Relaxed point defects in Na3VSe4 (P-421c)

Each is one defect in a periodic cell, named by the atoms that it adds and removes. Nearby atoms may have rearranged, and its site needn't be the most stable one. Unless it was free, the lattice is the bulk crystal's, which may come from another functional.

One interstitial Ag atom (AgNa24Se32V8, net moment 1 μB), relaxed in r2SCAN+rVV10 with the lattice free:
65
Lattice="7.1796 7.1245 -7.3519 -7.1916 7.1466 -7.3423 -7.2028 7.5154 7.7082" pbc="T T T"
Se -1.303 15.445 -12.389
Na -3.592 11.106 -10.961
Na -3.574 14.703 -10.497
Se -1.21 12.851 -9.773
Se -2.593 9.278 -8.73
Se 4.654 9.278 -8.6
Se -2.618 16.827 -8.648
Se -4.785 12.339 -8.444
Na 0.091 10.531 -7.85
V -3.573 10.776 -7.312
Na 0.047 14.049 -7.192
Na -3.776 14.738 -6.974
Na -3.6 7.206 -6.776
Na 3.635 7.143 -6.634
Se -1.841 11.807 -6.21
Se -4.937 9.722 -5.833
Se 2.253 9.694 -5.793
Se -4.999 17.125 -5.765
Se -1.383 8.286 -4.957
Se -1.366 15.736 -4.994
Se -8.446 15.59 -4.919
Se -5.543 6.044 -4.789
Se 1.61 6.048 -4.798
Se -5.381 13.39 -4.589
Ag -2.69 13.538 -4.496
Na -7.204 10.844 -4.031
Na 0.004 10.822 -4.044
Na -7.185 18.191 -3.911
Na -3.544 3.762 -3.698
V -7.123 7.201 -3.599
V 0.015 7.16 -3.571
V -7.088 14.527 -3.458
V -0.02 14.53 -3.464
Na -3.822 10.944 -3.233
Na -3.561 7.343 -2.976
Na -10.835 14.853 -2.963
Se -1.197 5.615 -2.414
Se -1.32 12.94 -2.284
Se -8.353 13.045 -2.304
Se -6.124 8.709 -2.169
Na -3.812 14.668 -2.234
Se 1.007 8.646 -2.129
Se -6.233 16.082 -2.008
Se -4.755 5.153 -1.095
Se -2.589 9.438 -1.025
Se -12.036 12.677 -0.932
Se -4.917 12.419 -0.741
Na 0.046 3.399 -0.444
Na -0.021 10.788 -0.32
Na -7.223 10.591 -0.113
V -3.538 3.671 0.136
Na -0.027 6.905 0.12
V -10.792 11.144 0.2
Na -7.225 14.274 0.338
Na -0.023 14.333 0.284
V -3.57 10.958 0.392
Na -3.6 7.291 0.786
Se -1.93 4.822 1.317
Se -9.191 12.222 1.451
Se -1.965 12.153 1.524
Se -4.883 9.843 1.857
Se -5.592 6.209 2.683
Na -7.176 11.06 3.486
Na -3.62 4.257 3.818
Se -6.215 8.928 5.328
